Relaxed structures: GaIr on amorphous SiO2

The learned potential PET-MAD made the oxide and the electrode by melting and quenching. DFT then relaxed the atoms toward forces of 0.1 eV/Å.

A periodic stack of oxide and electrode (Ga37Ir36O68Si34), relaxed in r2SCAN:
175
Lattice="10.5 0 0 0 10.5 0 0 0 26.2633" pbc="T T T"
Si 5.621 0.842 0.073
Si 2.474 7.083 0.162
O 6.757 7.452 0.216
O 1.992 5.535 0.287
O 4.201 1.514 0.399
Si 5.287 8.195 0.375
O 9.233 8.598 0.377
O 8.524 2.962 0.595
Si 3.01 2.342 1.107
Si 8.139 7.659 1.086
O 6.702 1.141 1.228
O 2.082 8.044 1.412
O 8.949 6.325 1.604
Si 8.044 1.869 1.768
O 2.001 1.389 1.926
O 4.938 8.326 1.939
O 9.156 0.723 2.133
O 3.651 3.418 2.15
O 7.602 8.373 2.424
Si 1.824 8.635 2.927
O 0.246 9.136 2.917
Si 6.096 8.498 3.014
O 7.642 2.537 3.205
Si 9.249 5.953 3.151
Si 9.823 10.413 3.407
Si 1.974 0.999 3.5
O 2.602 9.975 3.478
O 10.442 4.88 3.619
O 6.079 9.955 3.683
Si 3.77 3.401 3.778
O 7.868 5.461 3.851
O 2.414 7.426 3.858
O 5.839 7.294 4.027
O 0.446 0.916 4.059
O 5.26 2.994 4.233
O 9.882 7.071 4.219
O 2.789 2.177 4.285
O 3.444 4.903 4.329
O 8.649 10.025 4.492
Si 6.77 2.562 4.591
Si 2.962 6.341 4.945
Si 0.083 5.799 5.035
Si 7.073 10.122 4.965
O 6.821 1.152 5.424
Si 7.849 5.172 5.465
O 7.369 3.647 5.637
Si 5.787 7.385 5.635
O 1.536 5.961 5.713
O 4.18 6.995 5.872
O 6.515 8.876 5.939
O 9.386 5.316 6.057
O 6.788 6.202 6.175
Ga 0.315 9.034 8.225
Ga 8.337 8.064 8.292
Ga 2.829 2.685 8.957
Ga 6.258 5.4 8.995
Ir 2.127 0.28 9.116
Ga 4.599 9.711 9.113
Ga 0.15 5.948 9.366
Ga 4.031 6.723 9.597
Ga 6.45 2.114 9.729
Ga 8.526 3.788 9.746
Ir 6.251 7.942 9.702
Ir 1.73 7.829 9.855
Ga 0.447 2.117 9.982
Ir 4.701 3.845 10.005
Ir 8.322 6.151 10.05
Ir 2.255 5.059 10.17
Ga 7.765 9.83 10.349
Ir 0.007 10.179 10.469
Ir 4.341 1.256 10.604
Ir 8.584 1.598 10.795
Ga 9.704 7.925 11.027
Ga 2.862 9.623 11.191
Ir 10.404 4.187 11.36
Ir 5.843 5.891 11.535
Ir 2.283 2.722 11.626
Ir 5.327 9.386 11.799
Ir 3.403 7.164 12.128
Ir 6.329 3.113 12.213
Ir 7.511 7.933 12.19
Ga 3.912 4.516 12.31
Ga 1.209 6.046 12.429
Ga 6.734 0.704 12.495
Ga 8.077 5.375 12.482
Ir 1.007 8.611 12.495
Ga 0.93 0.954 12.767
Ir 9.134 10.193 12.822
Ir 3.56 0.722 12.977
Ga 8.835 2.807 12.981
Ga 5.363 7.314 13.737
Ga 1.492 3.602 13.872
Ga 3.15 8.895 13.925
Ir 9.913 5.039 14.073
Ir 5.813 4.892 14.156
Ir 6.771 9.388 14.346
Ir 3.077 5.538 14.416
Ga 8.809 7.653 14.379
Ir 3.917 2.947 14.454
Ga 6.273 2.262 14.568
Ga 0.402 9.715 14.66
Ir 0.844 7.186 14.798
Ir 1.918 1.31 15.131
Ir 10.044 2.51 15.144
Ga 8.541 0.522 15.193
Ir 4.332 0.205 15.41
Ga 7.93 4.968 15.467
Ir 6.359 6.792 16.109
Ir 3.597 7.873 16.093
Ir 2.429 3.79 16.481
Ir 6.044 3.784 16.603
Ir 6.547 1.101 16.746
Ir 8.168 8.913 16.729
Ir 10.203 4.682 16.757
Ga 4.307 5.52 16.757
Ga 5.676 9.113 16.821
Ga 2.361 9.872 16.831
Ir 10.495 0.145 16.919
Ga 1.83 6.148 16.868
Ga 0.001 8.161 16.89
Ga 4.177 2.123 17.039
Ga 8.333 2.962 17.172
Ga 8.476 6.52 17.453
Ga 0.761 2.38 17.56
Ga 8.427 0.402 18.169
O 3.557 9.31 20.056
O 3.559 1.658 20.232
O 4.853 4.157 20.258
O 8.075 0.034 20.382
O 5.222 6.908 20.397
O 10.167 8.698 20.545
O 6.023 1.873 20.847
Si 4.733 8.425 20.8
Si 3.176 0.21 20.865
O 5.847 9.633 20.862
O 1.572 0.153 21.036
Si 4.612 2.694 20.951
Si 6.702 0.474 21.212
Si 5.143 5.464 21.212
Si 8.836 9.351 21.253
Si 0.607 9.527 21.639
O 7.757 8.322 21.893
O 6.451 5.008 22.144
O 3.872 5.534 22.237
O 3.948 0.206 22.328
O 4.168 8.161 22.303
O 9.769 10.164 22.353
O 4.066 2.986 22.474
O 7.295 0.683 22.714
O 1.387 8.606 22.701
Si 4.325 9.43 23.288
Si 3.797 4.35 23.354
Si 7.157 8.208 23.425
O 5.908 9.261 23.718
Si 6.517 5.205 23.803
O 6.501 6.816 23.829
O 2.38 4.418 24.137
Si 7.628 1.197 24.215
O 8.625 2.47 24.207
O 8.545 8.349 24.231
O 5.103 4.571 24.34
Si 1.645 8.863 24.282
O 3.155 9.493 24.423
O 7.755 4.723 24.774
O 6.199 1.469 24.945
O 0.388 9.7 24.887
O 1.657 7.485 25.085
O 8.419 0.173 25.19
Si 9.332 9.356 25.218
O 10.396 4.194 25.341
Si 8.85 3.609 25.354
Si 1.534 4.321 25.544
O 4.07 7.293 26.061
O 2.083 2.982 26.232
O 5.411 9.74 26.171

A periodic stack of oxide and electrode (Ga37Ir36O68Si34), relaxed in r2SCAN:
175
Lattice="10.5 0 0 0 10.5 0 0 0 27.0515" pbc="T T T"
O 4.15 0.351 0.306
O 1.794 6.153 0.283
O 3.206 3.916 0.717
O 5.793 8.916 1.09
Si 7.184 8.125 1.245
O 0.089 7.997 1.375
Si 1.002 6.68 1.614
O 8.333 9.207 1.555
Si 4.787 10.087 1.558
O 2.098 1.769 2.01
O 10.453 0.085 2.147
Si 2.957 3.164 2.142
O 0.069 5.415 2.057
O 3.53 9.31 2.228
Si 9.784 9.115 2.253
O 5.565 0.693 2.449
O 7.056 7.019 2.456
Si 0.732 1.342 2.81
O 2.007 7.176 2.801
O 10.379 2.755 2.891
O 4.332 2.899 2.908
O 2.087 4.151 3.078
Si 0.475 4.263 3.136
O 4.523 7.004 3.191
Si 3.283 8.061 3.225
Si 5.176 1.727 3.638
Si 6.016 7.385 3.643
O 9.567 8.62 3.79
O 6.16 9.028 3.909
O 1.1 0.796 4.289
O 6.414 2.482 4.354
O 0.108 4.866 4.565
O 4.279 0.859 4.686
O 3.192 8.767 4.683
O 8.007 4.679 4.963
O 6.276 7.098 5.252
Si 9.396 8.497 5.404
Si 7.141 3.373 5.518
Si 9.41 5.265 5.547
Si 6.396 8.752 5.521
Si 3.774 10.056 5.513
Si 0.936 0.371 5.844
O 9.453 6.891 5.791
O 7.931 9.061 5.948
O 0.031 9.497 6.025
O 8.267 2.359 6.135
O 5.149 9.482 6.292
O 2.466 0.043 6.369
O 0.252 1.641 6.581
O 6.062 3.935 6.567
O 9.767 4.34 6.89
Si 9.514 2.563 7.194
Ga 5.963 4.905 8.12
Ga 2.978 7.117 8.7
Ga 9.705 4.897 8.836
Ga 6.767 2.23 9.127
Ga 8.524 0.066 9.336
Ga 1.128 8.94 9.264
Ir 9.147 2.413 9.434
Ga 2.924 2.441 9.639
Ir 0.834 6.491 9.815
Ir 5.037 6.427 9.883
Ga 4.887 8.965 9.87
Ga 0.638 1.125 10.073
Ir 4.994 3.687 10.136
Ir 7.503 4.756 10.063
Ir 2.865 10.478 10.1
Ga 7.29 7.333 10.15
Ir 9.409 8.5 10.21
Ga 2.918 5.031 10.4
Ir 0.813 3.687 10.468
Ir 5.102 1.039 10.564
Ir 6.963 9.687 11.117
Ir 2.941 7.85 11.291
Ga 9.496 5.696 11.379
Ir 7.269 2.429 11.628
Ga 0.534 7.817 12.064
Ga 6.317 5.499 12.195
Ir 1.256 10.245 12.231
Ga 9.167 10.182 12.204
Ir 9.744 2.077 12.399
Ga 1.742 2.328 12.407
Ga 4.585 2.772 12.37
Ir 1.397 5.492 12.378
Ga 3.801 9.948 12.416
Ir 8.21 7.817 12.605
Ir 5.444 7.787 12.755
Ir 8.416 4.288 13.077
Ga 3.64 6.101 13.063
Ir 5.922 0.642 13.175
Ir 2.958 3.771 13.931
Ir 6.004 3.837 14.114
Ga 7.855 1.924 14.242
Ir 0.298 3.947 14.222
Ir 10.148 8.895 14.156
Ga 0.357 0.91 14.313
Ga 9.9 6.347 14.309
Ga 2.075 8.647 14.37
Ga 6.953 9.039 14.481
Ir 7.385 6.266 14.598
Ga 4.108 1.711 14.825
Ir 4.242 9.685 14.801
Ir 1.929 6.127 15.037
Ga 4.676 7.105 15.124
Ir 8.423 3.993 15.753
Ir 6.296 0.582 15.931
Ir 1.672 2.352 15.948
Ga 3.613 4.367 16.221
Ir 8.881 8.145 16.251
Ir 5.86 5.283 16.494
Ir 10.469 10.32 16.465
Ga 2.421 0.071 16.628
Ga 9.699 2.111 16.647
Ga 0.21 4.673 16.677
Ga 6.377 2.876 16.778
Ir 6.26 8.126 16.787
Ir 3.098 8.175 16.773
Ga 0.691 7.697 16.952
Ga 8.089 6.052 17.185
Ir 4.072 1.878 17.319
Ga 8.096 10.217 17.297
Ga 4.769 9.961 17.62
Ir 2.146 5.733 17.771
Ga 4.489 6.601 18.073
Ga 2.255 3.351 18.222
O 0.651 3.066 19.898
O 8.955 4.294 20.875
O 6.472 5.719 20.904
O 5.37 0.957 20.975
O 2.836 2.097 20.955
O 0.73 0.502 21.086
Si 1.237 2.03 21.096
Si 0.047 4.106 21.089
O 0.54 8.241 21.159
O 4.967 3.611 21.432
Si 4.339 2.146 21.517
O 0.667 5.571 21.455
Si 7.948 5.38 21.568
O 8.849 6.709 21.763
Si 10.457 6.948 21.97
Si 0.673 9.653 21.988
Si 5.718 4.859 22.122
O 0.573 3.03 22.224
Si 5.385 0.307 22.494
O 4.655 9.369 22.615
O 7.199 4.618 22.843
O 2.016 9.593 22.897
O 9.807 9.67 22.893
O 4.355 1.507 23.034
O 4.668 5.524 23.131
O 6.779 0.352 23.304
O 0.125 7.335 23.57
Si 3.383 9.117 23.619
O 3.316 7.555 24.013
Si 9.698 8.584 24.128
O 0.477 1.546 24.418
O 8.264 7.891 24.406
Si 4.332 6.378 24.471
Si 6.89 0.454 24.938
O 5.737 7.032 24.965
O 3.676 9.961 24.954
O 8.379 0.995 25.324
Si 7.006 7.913 25.437
O 10.148 9.547 25.381
Si 9.984 0.692 25.452
O 5.607 1.313 25.455
O 6.634 9.481 25.549
O 3.598 5.435 25.574
O 2.893 1.831 25.66
Si 1.33 2.237 25.683
Si 4.096 0.764 25.819
O 1.392 3.86 25.898
Si 2.495 4.851 26.634
O 0.281 1.424 26.719
O 7.468 7.374 26.891

A periodic stack of oxide and electrode (Ga37Ir36O68Si34), relaxed in r2SCAN:
175
Lattice="10.5 0 0 0 10.5 0 0 0 27.8019" pbc="T T T"
Si 2.649 5.387 0.181
O 0.33 2.163 0.362
Si 1.192 9.595 0.352
O 1.132 5.54 0.748
Si 10.477 6.679 0.651
O 0.646 8.139 0.722
O 3.535 4.519 1.245
O 6.049 8.387 1.187
Si 3.59 2.881 1.358
O 1.16 0.054 1.648
Si 0.843 1.642 1.833
O 9.322 6.641 1.76
O 4.842 2.215 2.113
O 2.23 2.423 2.115
O 6.69 0.256 2.367
Si 6.46 9.131 2.565
O 10.215 1.869 2.971
Si 5.908 1.503 3.106
O 7.839 8.42 3.117
Si 8.943 7.207 3.227
O 5.102 8.952 3.452
O 6.777 2.737 3.705
O 8.303 5.954 4.015
O 10.37 7.525 3.971
O 2.815 0.069 4.203
O 5.266 0.786 4.415
Si 9.986 2.277 4.549
Si 4.32 9.956 4.479
O 10.021 3.907 4.591
O 4.189 4.718 4.931
O 1.813 5.795 5.15
Si 9.03 5.071 5.167
O 0.715 1.548 5.303
O 8.536 1.899 5.276
Si 7.187 2.901 5.285
Si 0.636 6.926 5.311
Si 2.205 0.917 5.506
O 3.23 2.175 5.696
O 7.79 4.301 5.858
O 4.194 9.162 5.869
Si 4.233 3.407 5.957
Si 3.219 5.606 5.989
O 1.324 8.193 6.006
O 5.771 2.834 6.133
O 9.917 6.1 6.067
O 3.465 7.014 6.72
Si 2.792 8.654 6.681
O 2.203 10.37 6.724
O 3.47 4.351 7.113
Ga 5.152 9.824 8.849
Ga 2.359 9.124 9.031
Ga 9.21 9.175 9.248
Ga 7.927 2.895 9.433
Ga 4.428 3.071 9.593
Ga 10.38 2.09 9.676
Ir 9.908 4.567 9.869
Ga 1.8 5.54 9.939
Ir 3.319 0.743 10.006
Ir 0.534 7.683 10
Ir 6.1 1.304 10.08
Ga 8.64 6.72 10.218
Ir 6.84 8.685 10.35
Ir 8.524 0.629 10.523
Ir 1.979 2.992 10.533
Ga 4.502 7.449 10.467
Ir 0.685 10.412 10.627
Ir 4.015 5.048 10.94
Ir 6.425 6.215 11.405
Ga 8.117 4.373 11.626
Ir 2.722 8.806 11.6
Ga 4.771 10.07 11.57
Ir 9.155 8.934 11.993
Ir 4.562 2.166 12.101
Ga 0.186 4.039 12.09
Ga 2.306 1.011 12.323
Ga 0.747 7.43 12.419
Ir 6.933 10.242 12.519
Ga 9.724 1.106 12.616
Ir 7.3 2.261 12.669
Ga 2.771 3.877 12.788
Ga 5.68 4.261 12.79
Ir 9.094 6.272 12.911
Ir 3.139 6.643 13.072
Ga 7.078 7.764 13.192
Ir 0.844 9.88 13.606
Ir 4.646 8.69 13.715
Ir 0.927 2.397 13.954
Ir 0.98 5.361 14.002
Ir 9.062 3.746 14.104
Ga 5.433 0.887 14.243
Ir 5.434 6.198 14.346
Ga 9.34 8.694 14.592
Ir 3.534 2.371 14.754
Ga 3.015 10.224 14.929
Ga 8.074 1.594 15.022
Ga 1.688 7.814 14.953
Ir 6.274 3.498 15.064
Ga 3.339 4.957 15.076
Ga 7.845 5.748 15.101
Ir 6.903 9.416 15.155
Ga 0.543 0.627 15.839
Ga 0.281 4.001 15.986
Ga 4.933 7.999 16.218
Ir 6.259 1.185 16.745
Ir 8.557 7.571 16.729
Ir 8.862 10.332 16.712
Ir 5.235 5.405 16.81
Ir 0.803 6.402 16.812
Ir 2.694 1.136 17.046
Ir 2.592 8.847 17.048
Ir 2.441 4.063 17.142
Ir 8.954 2.599 17.18
Ga 4.53 2.871 17.156
Ga 9.201 5.249 17.477
Ga 0.13 8.697 17.486
Ga 6.886 3.751 17.577
Ga 3.107 6.425 17.659
Ir 6.701 9.197 17.802
Ga 0.787 2.389 18.011
Ga 4.481 10.211 18
Ga 6.598 6.809 18.225
Ga 7.721 0.946 18.666
O 7.798 1.389 20.692
O 10.162 2.675 20.958
O 10.303 10.479 21.193
Si 9.388 1.307 21.345
O 0.253 7.767 21.431
O 0.858 5.051 21.625
Si 0.066 3.716 22.138
Si 0.011 9.189 22.21
O 6.186 10.487 22.202
Si 7.124 1.303 22.289
Si 0.851 6.529 22.329
O 8.684 1.351 22.817
O 2.332 6.978 22.826
O 9.243 4.253 22.941
O 9.095 9.107 22.986
O 4.043 8.963 23.108
O 6.307 2.357 23.225
O 0.886 2.789 23.199
O 1.337 9.364 23.169
Si 5.411 9.74 23.457
O 10.395 6.448 23.645
Si 2.6 8.386 23.611
O 6.589 8.74 23.99
Si 9.605 5.165 24.252
Si 8.157 9.13 24.295
O 4.99 0.459 24.454
Si 5.578 1.974 24.662
Si 0.715 2.837 24.823
O 8.104 0.099 24.95
O 4.502 3.084 25.096
O 8.302 5.609 25.085
O 0.172 4.333 25.15
O 2.63 8.135 25.213
O 8.816 8.154 25.366
O 10.167 1.832 25.503
O 2.104 2.38 25.465
O 6.555 1.876 25.942
Si 3.316 3.113 26.212
Si 8.442 6.819 26.173
Si 7.487 0.627 26.356
O 4.874 8.373 26.515
O 2.81 4.604 26.561
Si 3.299 8.184 26.702
Si 10.123 1.264 27.017
O 7.096 7.116 26.991
O 6.834 9.851 27.05
O 0.26 10.275 27.014
O 9.724 6.446 27.051
O 8.565 1.188 27.396
Si 6.214 8.418 27.401
O 2.677 9.426 27.529
O 3.67 2.358 27.602
O 3.144 6.871 27.624

A periodic stack of oxide and electrode (Ga37Ir36O68Si34), relaxed in r2SCAN:
175
Lattice="10.5 0 0 0 10.5 0 0 0 26.5302" pbc="T T T"
Si 7.313 4.423 0.199
O 6.051 5.439 0.157
Si 4.511 5.858 0.451
O 2.685 2.501 0.658
O 0.116 3.253 0.698
O 8.684 5.14 0.671
O 8.523 9.944 1.042
O 7.058 3.215 1.263
O 0.681 5.786 1.25
O 4.361 7.254 1.27
Si 3.357 8.52 1.287
Si 10.048 4.627 1.364
O 3.9 4.727 1.423
Si 3.476 3.242 1.849
O 1.911 8.067 1.861
O 9.746 7.837 2.006
O 4.796 2.368 2.156
Si 0.677 7.098 2.208
O 3.977 9.682 2.222
Si 9.055 9.236 2.396
Si 6.303 2.751 2.621
O 9.753 4.458 2.96
O 2.423 3.381 3.069
O 10.203 10.015 3.236
O 7.747 9.14 3.343
O 7.128 1.563 3.408
O 6.143 3.937 3.735
O 0.691 6.546 3.747
O 7.022 6.62 3.753
Si 4.235 9.838 3.793
O 0.3 1.903 3.874
Si 6.819 8.182 4.228
O 4.653 0.835 4.254
Si 1.501 2.912 4.295
Si 10.349 5.248 4.26
O 5.317 8.738 4.269
Si 10.33 0.491 4.514
O 2.821 9.706 4.579
Si 7.561 1.384 4.997
O 0.857 4.218 5.012
O 8.897 0.569 5.215
O 9.131 5.693 5.23
O 2.417 2.004 5.26
Si 6.338 3.77 5.344
Si 7.622 6.253 5.26
Si 2.411 0.405 5.61
O 7.692 2.897 5.569
O 0.828 0.067 5.748
O 7.423 7.822 5.744
Si 4.945 1.272 5.811
O 5.088 2.893 5.936
O 6.446 0.654 5.961
O 6.602 5.219 6
O 3.724 0.523 6.653
Ga 4.101 5.471 8.304
Ga 7.154 8.357 8.743
Ga 0.806 5.393 8.778
Ga 3.088 1.076 8.985
Ga 0.715 2.782 9.077
Ir 9.111 6.846 9.244
Ga 0.629 0.094 9.256
Ga 7.353 0.769 9.435
Ir 3.026 3.547 9.383
Ga 6.961 5.756 9.418
Ir 4.957 7.518 9.492
Ir 9.355 4.284 9.729
Ir 2.735 9.196 9.826
Ir 5.204 1.982 9.922
Ir 8.988 9.52 9.858
Ga 5.087 9.946 9.855
Ir 2.567 6.448 10.023
Ga 0.582 8.009 10.061
Ga 7.221 3.24 10.274
Ir 9.509 1.715 10.574
Ir 5.083 4.715 10.6
Ir 0.155 5.894 11.519
Ga 8.293 7.196 11.494
Ga 2.235 4.596 11.646
Ir 0.455 10.029 11.761
Ga 4.427 6.987 11.907
Ir 3.509 2.461 12.002
Ga 3.092 10.383 11.957
Ir 5.593 0.484 12.101
Ga 1.11 1.892 12.117
Ga 8.133 10.228 12.092
Ir 8.789 3.827 12.15
Ir 2.144 7.954 12.388
Ir 6.342 8.446 12.391
Ir 6.088 3.073 12.674
Ir 6.764 5.622 12.712
Ir 4.226 4.838 13.193
Ga 10.376 8 13.185
Ir 9.449 1.446 13.309
Ir 9.184 5.942 13.754
Ir 1.408 5.443 13.931
Ir 4.281 9.405 13.961
Ga 4.68 1.511 14.19
Ga 2.468 3.137 14.262
Ga 10.181 3.582 14.315
Ga 1.703 9.871 14.396
Ir 6.857 10.271 14.393
Ir 5.429 6.924 14.534
Ga 7.802 7.912 14.515
Ga 7.485 2.194 14.628
Ga 2.953 7.255 14.656
Ir 9.681 9.755 14.799
Ga 6.232 4.551 14.941
Ir 0.744 1.525 15.402
Ga 10.373 7.358 15.725
Ir 3.836 4.757 15.822
Ir 3.359 1.854 16.268
Ir 9.872 4.982 16.277
Ga 5.121 0.05 16.379
Ir 3.047 9.206 16.438
Ir 7.62 3.633 16.701
Ga 1.622 4.001 16.738
Ir 6.624 8.426 16.708
Ir 1.954 6.574 16.808
Ir 7.543 0.722 16.857
Ga 7.627 6.169 16.91
Ga 9.586 2.264 17.004
Ga 4.505 7.034 16.966
Ga 5.344 2.964 17.065
Ga 9.087 9.291 17.191
Ga 1.673 0.455 17.448
Ga 0.948 8.53 17.872
Ga 6.758 9.85 18.756
O 4.721 4.34 19.484
O 2.38 2.67 20.447
O 7.265 3.642 20.527
Si 3.486 3.929 20.542
O 10.097 3.667 20.568
Si 5.841 4.427 20.744
O 2.192 4.969 20.728
O 8.813 1.45 20.99
Si 1.173 3.684 21.044
O 10.223 9.537 21.097
Si 8.664 3.064 21.169
O 6.188 5.956 21.192
O 8.405 7.379 21.372
O 4.649 3.814 21.743
Si 9.519 0.324 21.895
Si 9.367 8.484 22.046
Si 7.143 6.767 22.218
O 1.065 3.444 22.643
O 8.526 9.774 22.698
O 8.49 3.323 22.758
O 10.491 1.019 22.988
O 6.502 8.04 22.985
O 10.217 7.715 23.19
O 1.981 5.676 23.45
O 7.641 5.742 23.358
Si 8.425 4.448 23.915
Si 0.999 4.468 23.875
O 3.11 7.936 23.971
O 4.848 9.916 24.081
O 9.962 4.854 24.223
Si 6.169 8.921 24.298
Si 0.25 0.577 24.53
O 0.912 9.608 24.529
Si 2.506 6.601 24.648
Si 0.172 8.174 24.686
Si 3.99 8.841 24.969
O 7.637 3.895 25.218
O 7.222 9.721 25.18
O 1.203 1.543 25.349
O 1.665 3.994 25.256
O 5.345 7.957 25.341
O 9.372 0.553 25.366
O 1.146 7.111 25.397
O 9.386 8.387 25.634
O 3.572 5.937 25.656
Si 8.607 9.773 25.97
Si 1.387 2.814 26.305
O 3.208 9.183 26.338

A periodic stack of oxide and electrode (Ga37Ir36O68Si34), relaxed in r2SCAN:
175
Lattice="10.5 0 0 0 10.5 0 0 0 27.3064" pbc="T T T"
Si 0.244 6.205 0.096
O 0.881 1.922 0.297
Si 10.441 3.263 0.471
O 4.134 8.16 0.539
O 6.903 9.718 0.589
O 0.472 4.749 0.788
O 0.404 9.853 0.801
O 10.28 7.301 1.202
Si 5.127 5.244 1.35
O 6.37 6.351 1.508
O 3.637 5.849 1.567
O 9.358 3.007 1.663
Si 3.47 7.462 1.828
Si 0.498 8.613 1.85
O 5.865 0.913 2.128
O 2.014 8.099 2.104
Si 6.999 10.207 2.099
O 8.487 0.28 2.413
O 5.703 4.418 2.675
Si 6.841 5.623 2.924
O 8.366 5.107 2.973
Si 9.158 3.702 3.118
O 4.339 7.733 3.133
O 6.72 9 3.167
O 10.313 9.148 3.238
Si 5.062 1.171 3.486
Si 9.579 0.067 3.608
O 0.276 1.193 3.77
O 3.696 1.988 3.812
O 0.121 3.813 3.852
Si 5.672 8.014 3.975
O 4.666 10.188 4.01
O 8.288 2.765 4.1
O 6.522 6.623 4.15
O 6.122 1.724 4.563
Si 0.476 2.503 4.762
O 8.7 0.288 4.989
Si 3.264 1.834 5.414
Si 8.486 1.861 5.454
O 1.892 2.627 5.502
O 5.079 8.346 5.504
Si 4.546 9.877 5.612
O 3.157 0.238 5.881
O 9.93 2.357 6.002
Si 5.883 1.705 6.172
O 4.46 2.485 6.354
O 5.643 0.139 6.561
O 7.371 2.148 6.62
Ga 4.57 6.957 8.556
Ga 0.504 1.885 8.916
Ga 7.016 9.827 9.018
Ga 7.99 5.273 9.237
Ir 5.5 4.732 9.343
Ir 6.848 7.391 9.365
Ga 2.869 8.92 9.38
Ir 2.649 0.981 9.622
Ga 3.508 3.399 9.63
Ga 7.053 2.715 9.706
Ir 8.836 0.798 9.857
Ir 9.444 3.5 9.873
Ir 2.862 5.934 10.009
Ga 0.375 5.564 10.134
Ga 9.161 8.487 10.066
Ir 5.383 0.867 10.267
Ga 0.56 10.289 10.629
Ir 1.073 7.842 10.876
Ga 5.308 8.901 10.908
Ir 1.422 3.33 11.145
Ga 5.65 6.087 11.299
Ir 5.519 3.097 11.783
Ir 3.151 9.927 11.812
Ga 7.712 10.375 11.797
Ga 3.273 1.967 11.897
Ga 9.502 2.057 12.018
Ir 7.418 7.889 12
Ir 3.602 7.34 12.23
Ir 9.803 4.652 12.288
Ga 2.878 4.908 12.351
Ga 9.782 7.182 12.523
Ga 5.175 0.692 12.896
Ir 1.128 0.93 12.853
Ga 7.43 4.378 12.925
Ir 1.323 8.786 13.332
Ir 7.52 1.75 13.539
Ir 5.07 5.122 13.501
Ir 1.015 3.409 13.794
Ga 5.826 7.384 13.908
Ir 9.392 10.026 13.864
Ir 6.777 9.732 14.065
Ir 4.041 9.198 14.306
Ir 5.16 2.764 14.446
Ir 0.428 5.995 14.472
Ga 2.711 7.064 14.537
Ir 8.371 7.643 14.586
Ir 9.079 3.714 14.773
Ga 10.225 1.49 14.957
Ga 2.859 2.031 15.002
Ir 2.921 4.564 15.031
Ga 2.009 10.105 15.437
Ga 0.081 8.331 15.529
Ir 6.838 4.924 15.572
Ga 5.296 0.178 16.021
Ir 7.081 2.145 16.156
Ga 9.093 5.819 16.229
Ga 4.703 5.97 16.265
Ir 6.116 8.228 16.262
Ga 7.918 10.202 16.294
Ir 0.538 4.178 16.461
Ir 2.275 6.285 16.9
Ir 1.212 1.505 16.99
Ir 4.26 2.122 17.116
Ga 3.793 8.284 17.056
Ga 9.272 2.557 17.231
Ir 8.941 8.175 17.406
Ga 2.664 3.856 17.64
Ir 1.465 8.95 17.597
Ga 6.012 3.796 17.67
Ga 7.076 6.449 17.696
Ga 10.009 10.406 17.945
Ga 3.116 0.254 18.117
Ga 0.256 6.698 18.134
O 8.351 4.366 19.976
O 0.227 5.744 20.292
O 0.319 3.003 20.388
Si 9.895 4.32 20.596
O 1.482 0.566 21.315
O 1.513 8.194 21.371
Si 7.759 4.721 21.514
Si 0.932 6.644 21.548
Si 0.582 1.927 21.608
O 7.643 6.331 21.641
O 8.587 8.777 21.673
O 9.586 1.202 21.779
O 2.042 5.555 22.037
O 6.433 3.997 22.077
O 9.243 4.291 22.138
Si 1.376 9.651 22.174
Si 9.06 10.223 22.325
Si 8.64 7.332 22.45
O 10.181 6.831 22.526
O 1.357 2.947 22.709
O 3.865 3.762 22.915
Si 2.314 4.278 23.042
O 10.455 9.705 22.998
O 7.673 0.053 23.061
Si 5.431 3.476 23.275
O 2.427 9.837 23.388
O 5.769 1.891 23.522
O 8.196 7.199 23.996
Si 7.057 1.093 24.108
O 8.262 2.142 24.445
O 2.068 5.043 24.492
O 5.766 4.238 24.65
O 1.527 7.816 24.661
Si 1.983 9.39 24.891
Si 2.252 6.47 25.275
O 6.788 0.258 25.47
O 3.826 6.836 25.456
Si 8.352 6.919 25.582
O 0.941 10.412 25.636
O 5.778 8.448 25.838
O 3.32 9.419 25.784
Si 8.583 2.362 26.013
O 7.259 5.808 26.044
Si 6.409 4.433 26.116
O 9.747 6.297 26.131
Si 4.264 8.194 26.247
O 8.275 8.437 26.173
O 9.762 3.418 26.302
Si 6.979 9.393 26.342
O 9.187 0.952 26.648
O 7.241 3.1 26.581
O 1.717 6.466 26.801
Si 0.25 0.514 26.995
O 5.217 4.546 27.213
